Relaxed structures from a DFT study of Mn on Pt's site at the coherent twin boundary on (111) in Pt (Fm-3m)

They can include metastable forms and reference structures, such as a clean host or a free molecule. Learned potentials proposed many of the starting structures, and made any amorphous part.

A guest at one site (MnPt191, net moment 8.1 μB), relaxed in r2SCAN:
192
Lattice="8.3613 -4.8274 0 0 9.6548 0 0 0 36.4897" pbc="T T T"
Pt 5.561 -3.211 2.233
Pt 1.378 -0.796 2.208
Pt 4.167 -0.793 2.232
Pt 6.965 -0.822 2.232
Pt 0 1.591 2.208
Pt 2.8 1.617 2.233
Pt 5.591 1.616 2.232
Pt 1.396 4.005 2.232
Pt 4.195 4.034 2.232
Pt 6.983 4.032 2.208
Pt 0 6.421 2.233
Pt 2.77 6.443 2.232
Pt 6.968 -4.023 4.49
Pt 2.794 -1.613 4.518
Pt 5.574 -1.609 4.51
Pt 1.393 0.804 4.49
Pt 4.181 0.804 4.51
Pt 6.967 0.804 4.51
Pt 0 3.226 4.518
Pt 2.787 3.219 4.51
Pt 5.567 3.214 4.518
Pt 1.394 5.631 4.51
Pt 4.18 5.632 4.51
Pt 0 8.046 4.49
Pt 4.186 -2.417 6.789
Pt 6.97 -2.415 6.779
Pt 0 0 6.766
Pt 2.784 -0.001 6.779
Pt 5.574 0 6.783
Pt 1.391 2.412 6.779
Pt 4.175 2.411 6.789
Pt 6.968 2.417 6.779
Pt 0 4.834 6.789
Pt 2.787 4.827 6.783
Pt 5.577 4.826 6.779
Pt 1.393 7.244 6.779
Pt 5.573 -3.217 9.082
Pt 1.393 -0.804 9.079
Pt 4.181 -0.804 9.086
Pt 6.967 -0.805 9.086
Pt 0 1.609 9.079
Pt 2.789 1.61 9.082
Pt 5.575 1.609 9.086
Pt 1.394 4.022 9.086
Pt 4.181 4.023 9.086
Pt 6.968 4.023 9.079
Pt 0 6.435 9.082
Pt 2.787 6.436 9.086
Pt 4.18 -2.414 11.387
Pt 6.968 -2.415 11.384
Pt 0 0 11.381
Pt 2.786 0 11.384
Pt 5.574 0 11.387
Pt 1.393 2.413 11.384
Pt 4.181 2.414 11.387
Pt 6.969 2.414 11.384
Pt 0 4.827 11.387
Pt 2.787 4.827 11.387
Pt 5.575 4.828 11.384
Pt 1.393 7.242 11.384
Pt 6.968 -4.023 13.655
Pt 2.787 -1.609 13.656
Pt 5.575 -1.609 13.657
Pt 1.393 0.804 13.655
Pt 4.18 0.804 13.657
Pt 6.968 0.805 13.657
Pt 0 3.218 13.656
Pt 2.787 3.218 13.657
Pt 5.574 3.218 13.656
Pt 1.394 5.633 13.657
Pt 4.181 5.632 13.657
Pt 0 8.046 13.655
Pt 5.574 -3.218 15.931
Pt 1.394 -0.805 15.93
Pt 4.181 -0.805 15.932
Pt 6.968 -0.805 15.932
Pt 0 1.609 15.93
Pt 2.787 1.609 15.931
Pt 5.574 1.609 15.932
Pt 1.394 4.023 15.932
Pt 4.181 4.023 15.932
Pt 6.968 4.023 15.93
Pt 0 6.437 15.931
Pt 2.787 6.437 15.932
Pt 4.181 -2.414 18.208
Pt 6.968 -2.414 18.208
Pt 0 0 18.208
Pt 2.787 0 18.208
Pt 5.574 0 18.208
Pt 1.393 2.413 18.208
Pt 4.181 2.414 18.208
Pt 6.968 2.414 18.208
Pt 0 4.827 18.208
Pt 2.787 4.827 18.208
Pt 5.574 4.827 18.208
Pt 1.393 7.241 18.208
Pt 6.968 -4.023 20.485
Pt 2.787 -1.609 20.484
Pt 5.574 -1.609 20.484
Pt 1.394 0.805 20.485
Pt 4.181 0.805 20.484
Pt 6.968 0.805 20.484
Pt 0 3.218 20.484
Pt 2.787 3.218 20.484
Pt 5.574 3.218 20.484
Pt 1.394 5.632 20.484
Pt 4.181 5.632 20.484
Pt 0 8.046 20.485
Pt 5.574 -3.218 22.759
Pt 1.393 -0.804 22.761
Pt 4.18 -0.804 22.758
Pt 6.968 -0.805 22.758
Pt 0 1.609 22.761
Pt 2.787 1.609 22.759
Pt 5.575 1.609 22.758
Pt 1.394 4.022 22.758
Pt 4.181 4.023 22.758
Pt 6.968 4.023 22.761
Pt 0 6.437 22.759
Pt 2.787 6.437 22.758
Pt 4.181 -2.414 25.029
Pt 6.969 -2.414 25.032
Pt 0 0 25.034
Pt 2.786 0 25.032
Pt 5.574 0 25.028
Pt 1.393 2.413 25.032
Pt 4.18 2.414 25.029
Pt 6.968 2.415 25.032
Pt 0 4.828 25.029
Pt 2.787 4.827 25.028
Pt 5.575 4.827 25.032
Pt 1.393 7.242 25.032
Pt 6.968 -4.023 27.337
Pt 2.789 -1.61 27.333
Pt 5.575 -1.609 27.33
Pt 1.393 0.804 27.337
Pt 4.181 0.804 27.33
Pt 6.967 0.805 27.33
Pt 0 3.22 27.333
Pt 2.787 3.218 27.33
Pt 5.573 3.217 27.333
Pt 1.394 5.632 27.33
Pt 4.181 5.631 27.33
Pt 0 8.046 27.337
Pt 4.175 -2.411 29.626
Pt 6.968 -2.417 29.637
Pt 0 0 29.649
Pt 2.784 0.001 29.637
Pt 5.574 0 29.632
Pt 1.393 2.411 29.637
Pt 4.186 2.417 29.626
Pt 6.97 2.415 29.637
Pt 0 4.821 29.626
Pt 2.787 4.827 29.632
Pt 5.577 4.829 29.637
Pt 1.391 7.243 29.637
Pt 5.567 -3.214 31.898
Pt 1.393 -0.804 31.926
Pt 4.181 -0.804 31.905
Pt 6.967 -0.804 31.905
Pt 0 1.608 31.926
Pt 2.794 1.613 31.898
Pt 5.574 1.609 31.905
Pt 1.394 4.023 31.905
Pt 4.18 4.023 31.905
Pt 6.968 4.023 31.926
Pt 0 6.428 31.898
Pt 2.787 6.436 31.905
Pt 6.983 -4.032 34.208
Pt 2.8 -1.617 34.182
Pt 5.591 -1.616 34.184
Pt 1.378 0.796 34.208
Pt 4.167 0.793 34.184
Pt 6.965 0.822 34.184
Pt 0 3.234 34.182
Pt 2.77 3.212 34.184
Pt 5.561 3.211 34.182
Pt 1.396 5.65 34.184
Pt 4.195 5.621 34.184
Pt 0 8.064 34.208
Pt 4.181 -2.414 36.453
Pt 6.982 -2.438 36.453
Mn 0 0 36.453
Pt 2.759 0 36.453
Pt 5.574 0 36.453
Pt 1.379 2.389 36.453
Pt 4.181 2.414 36.453
Pt 6.982 2.438 36.453
Pt 0 4.827 36.453
Pt 2.787 4.827 36.453
Pt 5.602 4.827 36.453
Pt 1.379 7.265 36.453
